Relaxed structures: Pbam PbZrO3(001) on Pm-3m BaZrO3(100)

1 cell of PbZrO3(001) on 4 of BaZrO3(100), with [100] along [011]; the film is strained by +0.9% and +0.5% in the plane and −0.3% along its normal. The learned potential PET-MAD placed the film on the substrate, for up to three pairs of terminations. DFT then relaxed up to 6 Å on each side of the interface, with the rest of the substrate held and the rest of the film rigid, and the same atoms of each slab alone.

The interface (20 Ba, 132 O, 24 Pb and 44 Zr atoms), relaxed in r2SCAN+rVV10:
220
Lattice="4.1947 4.1947 0 -8.3894 8.3894 0 0 0 57.6" pbc="T T F"
O 0.002 2.095 7.143
O -2.094 4.192 7.144
O 2.101 4.192 7.144
O -4.192 6.289 7.143
O 0.002 6.289 7.143
O -6.289 8.387 7.144
O -2.094 8.387 7.144
O -4.192 10.484 7.143
Zr -2.099 6.288 7.17
Zr 2.095 6.288 7.17
Zr -6.294 10.483 7.17
Zr -2.099 10.483 7.17
Ba -0.002 4.192 9.078
Ba 4.193 4.192 9.078
Ba -4.197 8.387 9.078
Ba -0.002 8.387 9.078
O -2.095 2.096 9.153
O -6.29 6.29 9.153
O -2.095 6.29 9.153
O -6.29 10.485 9.153
O 0.001 2.095 11.264
Zr 2.095 2.096 11.273
O -2.094 4.194 11.265
O 2.1 4.194 11.265
O -4.193 6.289 11.264
Zr -2.1 6.291 11.273
O 0.001 6.289 11.264
Zr 2.095 6.291 11.273
O -6.289 8.388 11.265
O -2.094 8.388 11.265
O -4.193 10.484 11.264
Zr -2.1 10.486 11.273
Ba 0 0 13.348
O -2.097 2.097 13.348
O 2.097 2.097 13.348
Ba -4.195 4.195 13.348
Ba 0 4.195 13.348
O -6.292 6.292 13.348
O -2.097 6.292 13.348
Ba -4.195 8.389 13.348
Zr -2.097 2.097 15.445
O 0 2.097 15.445
Zr 2.097 2.097 15.445
O -2.097 4.195 15.445
O 2.097 4.195 15.445
Zr -6.292 6.292 15.445
O -4.195 6.292 15.445
Zr -2.097 6.292 15.445
O 0 6.292 15.445
O -6.292 8.389 15.445
O -2.097 8.389 15.445
O -4.195 10.487 15.445
Ba 0 0 17.543
O -2.097 2.097 17.543
O 2.097 2.097 17.543
Ba -4.195 4.195 17.543
Ba 0 4.195 17.543
O -6.292 6.292 17.543
O -2.097 6.292 17.543
Ba -4.195 8.389 17.543
Zr -2.097 2.097 19.64
O 0 2.097 19.64
Zr 2.097 2.097 19.64
O -2.097 4.195 19.64
O 2.097 4.195 19.64
Zr -6.292 6.292 19.64
O -4.195 6.292 19.64
Zr -2.097 6.292 19.64
O 0 6.292 19.64
O -6.292 8.389 19.64
O -2.097 8.389 19.64
O -4.195 10.487 19.64
O -2.132 2.136 21.736
Ba -4.192 4.193 21.734
Ba -0.006 4.197 21.734
O -6.328 6.329 21.736
O -2.06 6.255 21.736
Ba -4.198 8.393 21.734
O -6.254 10.451 21.736
Ba -4.194 12.581 21.734
O 0 2.098 23.746
O 2.099 4.194 23.744
O -4.192 6.284 23.744
O -2.104 8.391 23.746
Zr 2.087 2.104 23.831
Zr -6.282 6.288 23.831
Zr -2.103 6.303 23.831
Zr 2.102 6.283 23.831
O -2.092 4.195 23.908
O 0.001 6.296 23.899
O -6.287 8.39 23.899
O -4.194 10.491 23.908
O 1.97 2.228 25.928
Ba -4.186 4.212 25.913
Ba -0.011 4.18 25.913
Ba 4.178 4.187 25.913
O -6.159 6.167 25.927
O 2.225 6.162 25.928
O -2.223 6.422 25.927
Ba -4.178 8.4 25.913
O -2.1 4.196 27.737
O -4.193 10.485 27.734
O 0.001 6.289 27.832
O -6.294 8.392 27.832
Zr -6.308 6.329 28.006
Zr -2.063 6.279 28.007
Zr 2.063 6.31 28.008
Zr -6.276 10.455 28.007
O 0.036 2.266 28.172
O 2.267 4.231 28.175
O -4.228 6.132 28.172
O -2.256 8.357 28.169
Pb -0.166 3.946 30.046
Pb 3.941 4.035 30.046
Pb -4.027 4.451 30.046
Pb -3.943 8.558 30.044
O -2.119 2.541 30.073
O -2.073 5.853 30.072
O -5.844 10.462 30.071
O -2.538 10.509 30.07
O 0.037 2.327 31.853
O 2.323 4.232 31.853
O -4.23 6.066 31.854
O -2.326 8.357 31.86
Zr -6.25 6.347 32.109
Zr -2.042 6.336 32.113
Zr 2.044 6.253 32.114
Zr -6.332 10.437 32.11
O 0.001 6.294 32.268
O -6.287 8.392 32.266
O -2.1 4.198 32.48
O -4.193 10.493 32.479
O -1.714 1.96 34.146
O 1.952 2.461 34.146
Pb -0.24 3.983 34.145
Pb -3.951 4.412 34.147
O -2.477 6.439 34.146
Pb -3.996 8.63 34.148
O -1.952 10.132 34.146
Pb -4.381 12.335 34.147
O -2.096 4.199 35.813
O -4.193 10.495 35.813
O 0.002 6.293 36.003
O -6.29 8.392 36.016
Zr -6.251 6.343 36.186
Zr -2.039 6.333 36.186
Zr 2.044 6.258 36.185
Zr -6.328 10.44 36.186
O 0.037 2.308 36.447
O 2.306 4.233 36.44
O -4.228 6.086 36.443
O -2.31 8.357 36.436
O -2.133 2.553 38.231
Pb -0.135 3.942 38.23
Pb 3.966 4.041 38.23
Pb -4.046 4.448 38.234
O -2.064 5.849 38.231
Pb -3.961 8.539 38.233
O -5.836 10.461 38.231
O -2.551 10.514 38.231
O 0.037 2.313 40.018
O 2.308 4.233 40.021
O -4.228 6.084 40.019
O -2.309 8.357 40.026
Zr -6.251 6.343 40.276
Zr -2.038 6.332 40.277
Zr 2.045 6.258 40.278
Zr -6.328 10.44 40.278
O -6.291 8.392 40.445
O 0.003 6.291 40.459
O -4.193 10.493 40.65
O -2.1 4.198 40.65
O -1.714 1.96 42.317
O 1.952 2.461 42.316
Pb -0.24 3.983 42.316
Pb -3.951 4.412 42.318
O -2.477 6.439 42.316
Pb -3.996 8.63 42.318
O -1.952 10.132 42.316
Pb -4.381 12.335 42.318
O -2.096 4.199 43.983
O -4.193 10.495 43.983
O 0.002 6.293 44.174
O -6.29 8.392 44.187
Zr -6.251 6.343 44.357
Zr -2.039 6.333 44.356
Zr 2.044 6.258 44.356
Zr -6.328 10.44 44.357
O 0.037 2.308 44.617
O 2.306 4.233 44.611
O -4.228 6.086 44.614
O -2.31 8.357 44.606
O -2.075 2.524 46.407
Pb -0.148 3.939 46.389
Pb 3.943 4.046 46.387
Pb -4.043 4.455 46.396
O -2.121 5.877 46.407
Pb -3.938 8.537 46.393
O -5.866 10.514 46.409
O -2.518 10.463 46.407
O 0.091 2.514 48.264
O 2.519 4.286 48.272
O -4.281 5.886 48.274
O -2.498 8.302 48.261
Zr -2.017 6.282 48.485
Zr 2.026 6.313 48.486
Zr -6.309 6.367 48.484
Zr -6.275 10.413 48.485
O 0.005 6.29 48.633
O -6.306 8.39 48.627
O -2.097 4.197 48.797
O -4.194 10.476 48.8
O -1.553 1.915 50.445
O 1.905 2.638 50.445
Pb 3.699 4.05 50.443
O -2.632 6.489 50.445
O -1.908 9.945 50.445
Pb -0.146 3.704 50.453
Pb -4.043 4.697 50.451
Pb -3.696 8.541 50.456

The strained slab of Pbam PbZrO3(001) alone (72 O, 24 Pb and 24 Zr atoms), relaxed in r2SCAN+rVV10:
120
Lattice="4.1947 4.1947 0 -8.3894 8.3894 0 0 0 35.84" pbc="T T F"
O -2.092 4.197 6.563
O -4.191 10.489 6.557
O 0.004 6.296 6.676
O -6.287 8.391 6.678
Zr -2.182 2.192 6.96
Zr -2.006 6.202 6.958
Zr -6.195 10.402 6.958
Zr -2.188 10.576 6.956
O 0.039 2.159 7.141
O 2.163 4.231 7.139
O -4.225 6.233 7.138
O -2.156 8.357 7.137
Pb 3.959 4.255 8.749
Pb -4.246 4.437 8.749
Pb -3.953 8.334 8.747
Pb 0.057 3.956 8.754
O -2.223 2.465 8.883
O -1.965 5.933 8.882
O -5.921 10.357 8.881
O -2.459 10.617 8.88
O 0.034 2.253 10.616
O 2.251 4.226 10.617
O -4.222 6.141 10.617
O -2.249 8.362 10.623
Zr -2.036 6.322 10.946
Zr 2.042 6.265 10.948
Zr -6.261 6.35 10.942
Zr -6.316 10.433 10.944
O 0.003 6.293 11.174
O -6.287 8.392 11.172
O -2.098 4.198 11.304
O -4.191 10.492 11.303
O -1.712 1.959 12.97
O 1.954 2.46 12.97
Pb -0.238 3.982 12.969
Pb -3.949 4.411 12.971
O -2.475 6.439 12.97
Pb -3.994 8.63 12.972
O -1.95 10.132 12.97
Pb -4.379 12.335 12.971
O -2.094 4.198 14.637
O -4.191 10.494 14.637
O 0.004 6.293 14.828
O -6.288 8.392 14.84
Zr -6.249 6.343 15.01
Zr -2.037 6.333 15.01
Zr 2.046 6.257 15.009
Zr -6.326 10.44 15.01
O 0.039 2.307 15.271
O 2.308 4.233 15.264
O -4.225 6.085 15.268
O -2.307 8.357 15.26
O -2.131 2.553 17.055
Pb -0.133 3.942 17.054
Pb 3.968 4.041 17.054
Pb -4.044 4.447 17.058
O -2.062 5.849 17.055
Pb -3.959 8.539 17.057
O -5.834 10.461 17.055
O -2.549 10.514 17.055
O 0.039 2.313 18.842
O 2.311 4.233 18.845
O -4.226 6.084 18.843
O -2.307 8.357 18.85
Zr -6.249 6.343 19.1
Zr -2.036 6.332 19.101
Zr 2.047 6.257 19.102
Zr -6.326 10.44 19.102
O 0.005 6.29 19.283
O -6.289 8.392 19.269
O -2.098 4.198 19.474
O -4.191 10.492 19.474
O -1.712 1.959 21.141
O 1.954 2.46 21.14
Pb -0.238 3.982 21.14
Pb -3.949 4.411 21.142
O -2.475 6.439 21.141
Pb -3.994 8.63 21.142
O -1.95 10.132 21.14
Pb -4.379 12.335 21.142
O -2.094 4.198 22.808
O -4.191 10.494 22.807
O 0.004 6.293 22.998
O -6.288 8.392 23.011
Zr -6.249 6.343 23.181
Zr -2.037 6.333 23.181
Zr 2.046 6.257 23.18
Zr -6.326 10.44 23.181
O 0.039 2.307 23.441
O 2.308 4.233 23.435
O -4.225 6.085 23.438
O -2.307 8.357 23.43
O -2.073 2.524 25.231
Pb -0.146 3.939 25.213
Pb 3.945 4.046 25.211
Pb -4.041 4.454 25.22
O -2.119 5.876 25.231
Pb -3.936 8.536 25.217
O -5.864 10.514 25.233
O -2.515 10.463 25.232
O 0.093 2.513 27.088
O 2.521 4.285 27.096
O -4.279 5.885 27.098
O -2.495 8.302 27.085
Zr -2.015 6.282 27.309
Zr 2.028 6.313 27.31
Zr -6.307 6.366 27.308
Zr -6.273 10.412 27.309
O 0.007 6.29 27.457
O -6.304 8.39 27.451
O -2.095 4.197 27.621
O -4.192 10.475 27.624
O -1.551 1.914 29.269
O 1.908 2.638 29.269
Pb -0.144 3.703 29.277
Pb 3.702 4.05 29.267
Pb -4.041 4.696 29.275
O -2.63 6.489 29.269
Pb -3.694 8.541 29.28
O -1.906 9.944 29.269

The interface (20 Ba, 132 O, 24 Pb and 44 Zr atoms), relaxed in r2SCAN+rVV10:
220
Lattice="4.1947 4.1947 0 -8.3894 8.3894 0 0 0 57.6" pbc="T T F"
O 0.002 2.095 7.104
O -2.094 4.192 7.106
O 2.101 4.192 7.106
O -4.192 6.289 7.104
Zr -2.099 6.288 7.132
O 0.002 6.289 7.104
Zr 2.095 6.288 7.132
O -6.289 8.387 7.106
O -2.094 8.387 7.106
Zr -6.294 10.483 7.132
O -4.192 10.484 7.104
Zr -2.099 10.483 7.132
Ba -0.002 4.192 9.039
Ba 4.193 4.192 9.039
Ba -4.197 8.387 9.039
Ba -0.002 8.387 9.039
O -2.095 2.096 9.115
O -6.29 6.29 9.115
O -2.095 6.29 9.115
O -6.29 10.485 9.115
O 0.001 2.095 11.226
Zr 2.095 2.096 11.235
O -2.094 4.194 11.227
O 2.1 4.194 11.227
O -4.193 6.289 11.226
Zr -2.1 6.291 11.235
O 0.001 6.289 11.226
Zr 2.095 6.291 11.235
O -6.289 8.388 11.227
O -2.094 8.388 11.227
O -4.193 10.484 11.226
Zr -2.1 10.486 11.235
Ba 0 0 13.31
O -2.097 2.097 13.31
O 2.097 2.097 13.31
Ba -4.195 4.195 13.31
Ba 0 4.195 13.31
O -6.292 6.292 13.31
O -2.097 6.292 13.31
Ba -4.195 8.389 13.31
Zr -2.097 2.097 15.407
O 0 2.097 15.407
Zr 2.097 2.097 15.407
O -2.097 4.195 15.407
O 2.097 4.195 15.407
Zr -6.292 6.292 15.407
O -4.195 6.292 15.407
Zr -2.097 6.292 15.407
O 0 6.292 15.407
O -6.292 8.389 15.407
O -2.097 8.389 15.407
O -4.195 10.487 15.407
Ba 0 0 17.505
O -2.097 2.097 17.505
O 2.097 2.097 17.505
Ba -4.195 4.195 17.505
Ba 0 4.195 17.505
O -6.292 6.292 17.505
O -2.097 6.292 17.505
Ba -4.195 8.389 17.505
Zr -2.097 2.097 19.602
O 0 2.097 19.602
Zr 2.097 2.097 19.602
O -2.097 4.195 19.602
O 2.097 4.195 19.602
Zr -6.292 6.292 19.602
O -4.195 6.292 19.602
Zr -2.097 6.292 19.602
O 0 6.292 19.602
O -6.292 8.389 19.602
O -2.097 8.389 19.602
O -4.195 10.487 19.602
Ba -4.193 4.193 21.695
Ba -0.003 4.198 21.696
O -6.322 6.324 21.698
O -2.066 6.263 21.698
O 2.065 6.323 21.698
Ba -8.387 8.387 21.695
Ba -4.198 8.392 21.695
O -6.258 10.459 21.698
O 0.001 2.077 23.704
O 2.077 4.197 23.741
O -4.194 6.272 23.738
O -2.118 8.391 23.709
Zr -2.089 2.094 23.791
Zr 2.091 2.104 23.792
Zr -6.286 6.286 23.792
Zr -2.102 6.301 23.792
O -2.081 4.2 23.852
O 0.005 6.309 23.854
O -6.265 8.387 23.853
O -4.197 10.514 23.855
Ba 0.009 0.011 25.877
O -1.953 2.038 25.89
O 1.955 2.164 25.889
Ba -0.006 4.191 25.878
O -2.162 6.432 25.89
Ba -4.185 8.397 25.878
Ba -0.007 8.388 25.879
O -2.028 10.351 25.889
O -1.994 4.207 27.797
O 0.011 6.393 27.789
O -6.393 8.386 27.79
O -4.199 10.392 27.783
O 2.102 4.198 27.996
Zr -2.124 6.248 27.972
Zr -6.267 6.346 27.971
O -4.193 6.3 27.995
Zr 2.05 6.267 27.969
Zr -6.238 10.514 27.968
O 0.003 2.111 28.217
O -2.084 8.395 28.213
O -2.221 2.462 30.039
Pb -0.266 3.959 29.998
O -1.73 6.173 30.04
Pb -0.24 8.129 30.008
Pb -8.112 8.627 30.032
Pb -3.956 8.665 30.046
O -6.158 10.133 30.039
O -2.456 10.622 30.04
O 0.007 2.122 31.698
O -2.076 8.4 31.697
O 2.126 4.202 31.929
O -4.188 6.327 31.913
Zr 2.128 2.17 32.071
Zr 2.075 6.239 32.07
Zr -6.217 6.328 32.075
Zr -2.152 6.267 32.076
O -1.865 4.243 32.314
O 0.047 6.525 32.317
O -6.55 8.354 32.296
O -4.234 10.232 32.296
O -1.639 2.076 34.114
O 1.647 2.129 34.114
Pb -0.226 4.046 34.113
O -2.13 6.752 34.114
Pb -0.133 8.142 34.113
Pb -8.153 8.544 34.116
Pb -4.043 8.647 34.117
O -2.061 10.049 34.114
O -1.884 4.238 35.904
O 0.04 6.512 35.901
O -6.501 8.362 35.909
O -4.225 10.284 35.902
Zr 2.141 2.154 36.159
Zr -6.231 6.337 36.16
Zr -2.147 6.262 36.161
Zr 2.064 6.25 36.161
O 2.101 4.202 36.328
O -4.19 6.296 36.342
O 0.005 2.108 36.533
O -2.097 8.397 36.533
Pb 0.201 0.245 38.201
O -2.241 2.466 38.199
Pb -0.183 3.951 38.201
O -1.712 6.159 38.2
Pb -0.237 8.182 38.199
Pb -3.949 8.611 38.201
O -6.144 10.137 38.199
O -2.474 10.638 38.2
O 0.004 2.11 39.866
O -2.093 8.398 39.867
O 2.102 4.202 40.07
O -4.19 6.298 40.057
Zr 2.142 2.153 40.24
Zr 2.064 6.25 40.24
Zr -6.231 6.338 40.239
Zr -2.148 6.262 40.239
O -1.887 4.238 40.493
O 0.04 6.507 40.5
O -6.502 8.362 40.489
O -4.225 10.285 40.497
O -1.639 2.076 42.285
O 1.647 2.129 42.285
Pb -0.226 4.046 42.284
O -2.13 6.752 42.285
Pb -0.133 8.142 42.283
Pb -8.153 8.544 42.287
Pb -4.043 8.647 42.287
O -2.061 10.049 42.284
O -1.884 4.238 44.075
O 0.04 6.512 44.072
O -6.501 8.362 44.08
O -4.225 10.284 44.073
Zr 2.141 2.154 44.33
Zr -6.231 6.337 44.331
Zr -2.147 6.262 44.332
Zr 2.064 6.25 44.331
O 2.101 4.202 44.498
O -4.19 6.296 44.513
O 0.005 2.108 44.704
O -2.097 8.397 44.704
Pb 0.212 0.261 46.358
O -2.248 2.468 46.373
Pb -0.202 3.943 46.359
O -1.723 6.146 46.373
Pb -0.257 8.187 46.359
Pb -3.936 8.607 46.36
O -6.134 10.134 46.373
O -2.46 10.649 46.373
O 0.003 2.106 47.907
O -2.094 8.396 47.904
O 2.102 4.203 48.369
Zr -6.264 6.333 48.429
O -4.191 6.297 48.359
Zr -2.12 6.268 48.43
Zr 2.067 6.279 48.432
Zr -6.256 10.519 48.43
O -1.714 4.257 48.704
O 0.058 6.681 48.71
O -6.669 8.342 48.701
O -4.246 10.115 48.705
O -1.422 2.027 50.386
O 1.427 2.177 50.383
O -2.178 6.972 50.385
O -2.014 9.82 50.382
Pb 0.158 0.342 50.488
Pb -0.155 3.863 50.492
Pb -0.337 8.231 50.497
Pb -3.856 8.565 50.494

The strained slab of Pbam PbZrO3(001) alone (72 O, 24 Pb and 24 Zr atoms), relaxed in r2SCAN+rVV10:
120
Lattice="4.1947 4.1947 0 -8.3894 8.3894 0 0 0 35.84" pbc="T T F"
O -6.317 8.407 6.521
O -4.18 10.467 6.52
O -1.963 4.153 6.72
O -0.044 6.421 6.724
O 1.927 4.15 6.829
O -4.243 6.123 6.835
Zr -2.171 6.237 6.903
Zr 2.033 6.23 6.898
Zr -6.376 6.444 6.888
Zr -6.141 10.406 6.884
O -0.025 2.035 7.088
O -2.158 8.367 7.092
Pb -0.043 4.046 8.368
Pb -0.168 8.35 8.392
O -2.011 6.107 8.825
O 1.911 6.373 8.823
O -6.109 10.219 8.829
O -2.364 10.681 8.831
Pb 0.086 0.313 8.955
Pb -3.896 8.481 8.986
O 0.017 2.122 10.5
O -2.062 8.412 10.493
O 2.238 4.212 10.785
O -4.177 6.448 10.767
Zr 2.121 2.189 10.906
Zr -6.199 6.326 10.91
Zr -2.092 6.261 10.908
Zr 2.068 6.298 10.903
O -6.557 8.359 11.104
O -4.228 10.219 11.094
O -1.976 4.229 11.199
O 0.034 6.415 11.203
O -1.637 2.079 12.934
O 1.648 2.132 12.934
Pb -0.225 4.048 12.933
O -2.128 6.755 12.934
Pb -0.131 8.144 12.933
Pb -8.152 8.546 12.936
Pb -4.042 8.649 12.936
O -2.06 10.051 12.933
O -1.882 4.24 14.724
O 0.041 6.515 14.721
O -6.499 8.364 14.729
O -4.223 10.286 14.722
Zr 2.142 2.156 14.979
Zr -6.229 6.34 14.98
Zr -2.145 6.265 14.981
Zr 2.066 6.253 14.98
O 2.103 4.205 15.148
O -4.188 6.298 15.162
O 0.006 2.11 15.353
O -2.096 8.4 15.353
Pb 0.203 0.248 17.021
O -2.239 2.468 17.019
Pb -0.182 3.953 17.02
O -1.71 6.162 17.019
Pb -0.236 8.184 17.018
Pb -3.947 8.614 17.02
O -6.142 10.139 17.019
O -2.473 10.641 17.019
O 0.006 2.112 18.686
O -2.092 8.401 18.686
O 2.104 4.205 18.889
O -4.188 6.3 18.877
Zr 2.143 2.155 19.059
Zr -6.229 6.34 19.059
Zr -2.146 6.265 19.058
Zr 2.066 6.252 19.059
O -1.885 4.24 19.313
O 0.042 6.51 19.32
O -6.5 8.364 19.309
O -4.223 10.287 19.317
O -1.637 2.079 21.105
O 1.648 2.132 21.104
Pb -0.225 4.048 21.104
O -2.128 6.755 21.105
Pb -0.131 8.144 21.103
Pb -8.152 8.546 21.107
Pb -4.042 8.649 21.107
O -2.06 10.051 21.104
O -1.882 4.24 22.894
O 0.041 6.515 22.892
O -6.499 8.364 22.899
O -4.223 10.286 22.892
Zr 2.142 2.156 23.149
Zr -6.229 6.34 23.15
Zr -2.145 6.265 23.151
Zr 2.066 6.253 23.151
O 2.103 4.205 23.318
O -4.188 6.298 23.332
O 0.006 2.11 23.523
O -2.096 8.4 23.524
Pb 0.214 0.263 25.178
O -2.246 2.47 25.193
Pb -0.201 3.946 25.178
O -1.722 6.149 25.193
Pb -0.256 8.19 25.179
Pb -3.935 8.609 25.18
O -6.132 10.136 25.192
O -2.458 10.652 25.192
O 0.005 2.109 26.727
O -2.092 8.398 26.723
O 2.104 4.206 27.189
Zr -6.262 6.336 27.249
O -4.189 6.3 27.178
Zr -2.119 6.271 27.249
Zr -6.255 10.522 27.25
Zr 2.069 6.281 27.252
O -1.712 4.26 27.524
O 0.06 6.683 27.529
O -6.667 8.345 27.521
O -4.244 10.117 27.524
O -1.421 2.03 29.206
O 1.429 2.18 29.203
O -2.177 6.974 29.204
O -2.013 9.823 29.202
Pb 0.16 0.345 29.308
Pb -0.153 3.865 29.312
Pb -0.336 8.234 29.317
Pb -3.855 8.567 29.314

The interface (20 Ba, 132 O, 24 Pb and 44 Zr atoms), relaxed in r2SCAN+rVV10:
220
Lattice="4.1947 4.1947 0 -8.3894 8.3894 0 0 0 57.6" pbc="T T F"
O 2.089 2.092 6.881
O -2.106 6.287 6.881
O 2.089 6.287 6.881
O -2.106 10.481 6.881
Ba -4.188 4.197 7.031
Ba 0.007 4.197 7.031
Ba -8.383 8.392 7.031
Ba -4.188 8.392 7.031
Zr -2.097 2.097 8.923
O -0.001 2.091 8.949
Zr 2.098 2.097 8.923
O -2.1 4.192 8.949
O 2.095 4.192 8.949
Zr -6.291 6.291 8.923
O -4.196 6.285 8.949
Zr -2.097 6.291 8.923
O -0.001 6.285 8.949
O -6.294 8.387 8.949
O -2.099 8.387 8.949
O -4.196 10.48 8.949
Ba 0 -0.001 11.096
O 2.097 2.096 11.073
Ba -4.195 4.194 11.096
Ba 0 4.194 11.096
O -2.098 6.291 11.073
O 2.097 6.29 11.073
Ba -4.194 8.389 11.096
O -2.098 10.485 11.073
Zr -2.097 2.097 13.163
O 0 2.097 13.163
Zr 2.097 2.097 13.163
O -2.097 4.195 13.163
O 2.097 4.195 13.163
Zr -6.292 6.292 13.163
O -4.195 6.292 13.163
Zr -2.097 6.292 13.163
O 0 6.292 13.163
O -6.292 8.389 13.163
O -2.097 8.389 13.163
O -4.195 10.487 13.163
Ba 0 0 15.26
O -2.097 2.097 15.26
O 2.097 2.097 15.26
Ba -4.195 4.195 15.26
Ba 0 4.195 15.26
O -6.292 6.292 15.26
O -2.097 6.292 15.26
Ba -4.195 8.389 15.26
Zr -2.097 2.097 17.358
O 0 2.097 17.358
Zr 2.097 2.097 17.358
O -2.097 4.195 17.358
O 2.097 4.195 17.358
Zr -6.292 6.292 17.358
O -4.195 6.292 17.358
Zr -2.097 6.292 17.358
O 0 6.292 17.358
O -6.292 8.389 17.358
O -2.097 8.389 17.358
O -4.195 10.487 17.358
Ba 0 0 19.455
O -2.097 2.097 19.455
O 2.097 2.097 19.455
Ba -4.195 4.195 19.455
Ba 0 4.195 19.455
O -6.292 6.292 19.455
O -2.097 6.292 19.455
Ba -4.195 8.389 19.455
Zr -2.096 2.1 21.546
O -2.106 4.196 21.513
O 2.106 4.195 21.517
Zr -6.292 6.295 21.546
Zr -2.097 6.295 21.545
O -6.3 8.39 21.517
O -2.087 8.389 21.513
O 0.001 2.108 21.58
Zr 2.098 2.1 21.552
O -4.193 6.3 21.575
O 0 6.285 21.574
O -4.194 10.477 21.58
Ba -4.192 4.208 23.646
O -6.28 6.28 23.642
O -2.095 6.285 23.649
O 2.086 6.289 23.644
Ba 0.002 0.013 23.673
Ba 0.013 4.205 23.655
Ba -4.202 8.407 23.658
O -6.293 10.482 23.656
O -2.087 4.196 25.464
O 2.092 4.191 25.476
O -6.284 8.377 25.473
O -2.099 8.375 25.46
Zr -2.09 2.136 25.716
Zr 2.098 2.127 25.736
Zr -6.295 6.312 25.713
Zr -2.094 6.32 25.711
O 0 2.063 26.007
O -4.187 6.261 26.034
O -0.001 6.294 26.036
O -4.192 10.485 26.003
O -2.089 2.115 27.858
O -2.094 6.255 27.908
O -6.292 10.443 27.909
O -2.101 10.383 27.852
Zr -0.024 1.946 28.213
Zr -0.003 6.134 28.196
Zr -4.186 6.312 28.196
Zr -4.165 10.483 28.214
O 0.108 4.156 28.361
O -4.304 8.317 28.37
O -4.195 12.52 28.452
O 0.006 8.347 28.667
O -0.063 2.244 30.234
Pb -2.359 3.916 30.246
Pb 1.754 4.007 30.205
Pb -5.943 8.441 30.209
O -4.121 10.233 30.239
O 0.446 6.135 30.259
O -4.64 6.347 30.262
Pb -1.823 8.545 30.261
O 0.007 8.336 31.901
O -6.29 10.443 32.027
O -2.093 6.245 32.09
Zr 0.014 1.958 32.293
Zr -0.043 6.208 32.316
Zr -4.141 6.264 32.315
Zr -4.2 10.511 32.293
O -4.186 12.528 32.254
O -2.048 2.29 32.543
O 0.238 4.192 32.475
O -4.438 8.282 32.471
O -2.139 10.177 32.541
O 0.458 2.014 34.342
Pb -2.231 3.884 34.341
Pb 1.87 3.984 34.341
O -4.159 5.791 34.342
O -0.033 6.69 34.342
Pb -6.057 8.481 34.344
Pb -1.947 8.584 34.344
O -4.646 10.456 34.342
O -2.059 2.255 36.129
O 0.213 4.175 36.132
O -4.404 8.299 36.137
O -2.128 10.221 36.13
Zr -0.034 1.993 36.389
Zr -0.05 6.2 36.389
Zr -4.134 6.275 36.388
Zr -4.152 10.48 36.387
O -2.093 6.233 36.57
O -4.191 12.529 36.556
O -0.001 8.335 36.761
O -6.288 10.435 36.761
O -0.144 2.403 38.427
Pb -2.335 3.925 38.426
Pb 1.913 3.888 38.429
O 0.385 6.097 38.428
O -4.572 6.381 38.427
Pb -1.852 8.549 38.429
Pb -6.091 8.572 38.429
O -4.047 10.074 38.427
O 0.003 8.336 40.094
O -6.289 10.437 40.094
O -2.093 6.235 40.285
O -4.191 12.529 40.297
Zr -0.034 1.993 40.468
Zr -0.051 6.2 40.467
Zr -4.134 6.275 40.467
Zr -4.151 10.48 40.468
O -2.058 2.25 40.728
O 0.21 4.175 40.721
O -4.405 8.299 40.717
O -2.128 10.223 40.725
O 0.458 2.014 42.513
Pb -2.231 3.884 42.511
Pb 1.87 3.984 42.512
O -4.159 5.791 42.512
O -0.033 6.69 42.513
Pb -6.057 8.481 42.515
Pb -1.947 8.584 42.515
O -4.646 10.456 42.512
O -2.059 2.255 44.3
O 0.213 4.175 44.302
O -4.404 8.299 44.307
O -2.128 10.221 44.3
Zr -0.034 1.993 44.559
Zr -0.05 6.2 44.559
Zr -4.134 6.275 44.558
Zr -4.152 10.48 44.557
O -2.093 6.233 44.741
O -4.191 12.529 44.726
O -0.001 8.335 44.932
O -6.288 10.435 44.931
O -0.151 2.405 46.601
Pb -2.356 3.93 46.587
Pb 1.894 3.881 46.587
O 0.373 6.084 46.601
O -4.558 6.392 46.6
Pb -1.84 8.544 46.588
Pb -6.08 8.588 46.586
O -4.037 10.071 46.6
O 0.003 8.333 48.132
O -6.29 10.433 48.135
O -2.094 6.235 48.587
O -4.191 12.53 48.597
Zr -0.031 2.022 48.66
Zr -0.024 6.206 48.657
Zr -4.167 6.271 48.657
Zr -4.16 10.457 48.658
O -2.04 2.423 48.937
O 0.383 4.195 48.932
O -4.572 8.28 48.929
O -2.149 10.053 48.933
O 0.674 1.965 50.614
O -4.112 5.563 50.61
O -0.081 6.909 50.612
O -4.866 10.504 50.611
Pb 1.942 3.8 50.72
Pb -2.436 3.974 50.725
Pb -1.76 8.502 50.722
Pb -6.135 8.669 50.716
